Relaxed structures: R-3m NaInS2(10-14) on Fm-3m CaO(100)

2 cells of NaInS2(10-14) on 5 of CaO(100), with [20-2-1] along [01-3]; the film is strained by −0.5% and −4.1% in the plane and +1.6% along its normal. The learned potential PET-MAD placed the film on the substrate, for up to three pairs of terminations. DFT then relaxed up to 6 Å on each side of the interface, with the rest of the substrate held and the rest of the film rigid, and the same atoms of each slab alone.

The strained slab of R-3m NaInS2(10-14) alone (14 In, 14 Na and 28 S atoms), relaxed in r2SCAN+rVV10:
56
Lattice="3.3892 6.7783 0 -6.7783 3.3892 0 0 0 30.24" pbc="T T F"
S 0.738 2.54 6.531
S -2.65 4.238 6.533
Na -0.037 5.222 6.717
Na -3.431 6.92 6.708
S 2.58 6.224 6.886
S -0.808 7.918 6.887
In -1.686 1.932 7.002
In -5.073 3.627 7.003
Na 0.863 2.791 9.488
Na -2.525 4.484 9.485
In -0.851 7.836 9.549
S -1.732 1.835 9.553
S -5.122 3.53 9.554
In 2.539 6.142 9.55
S 0.055 5.411 9.658
S -3.335 7.106 9.658
S 2.548 6.169 12.225
S -0.842 7.864 12.225
Na -1.635 2.026 12.339
Na -5.024 3.721 12.339
In 0.06 5.415 12.339
In -3.329 7.11 12.339
S 0.96 2.967 12.453
S -2.429 4.661 12.453
S 0.066 5.442 15.009
S -3.323 7.137 15.009
In 0.967 2.994 15.122
In -2.422 4.689 15.122
Na 2.662 6.383 15.123
Na -0.727 8.078 15.123
S -1.521 2.24 15.236
S -4.911 3.935 15.236
S 0.974 3.021 17.792
S -2.415 4.716 17.792
In -1.514 2.267 17.905
In -4.903 3.962 17.905
Na 0.18 5.657 17.905
Na -3.209 7.351 17.905
S 2.775 6.597 18.019
S -0.614 8.292 18.019
S -1.509 2.276 20.589
S -4.898 3.971 20.589
Na 1.074 3.203 20.746
Na -2.315 4.897 20.746
S 0.279 5.849 20.688
In 2.788 6.631 20.699
S -3.11 7.544 20.688
In -0.602 8.325 20.699
In 0.232 5.755 23.239
In -3.157 7.45 23.239
S 2.742 6.545 23.362
S -0.647 8.239 23.362
Na -1.412 2.464 23.529
Na -4.801 4.159 23.529
S 1.2 3.451 23.71
S -2.189 5.146 23.71
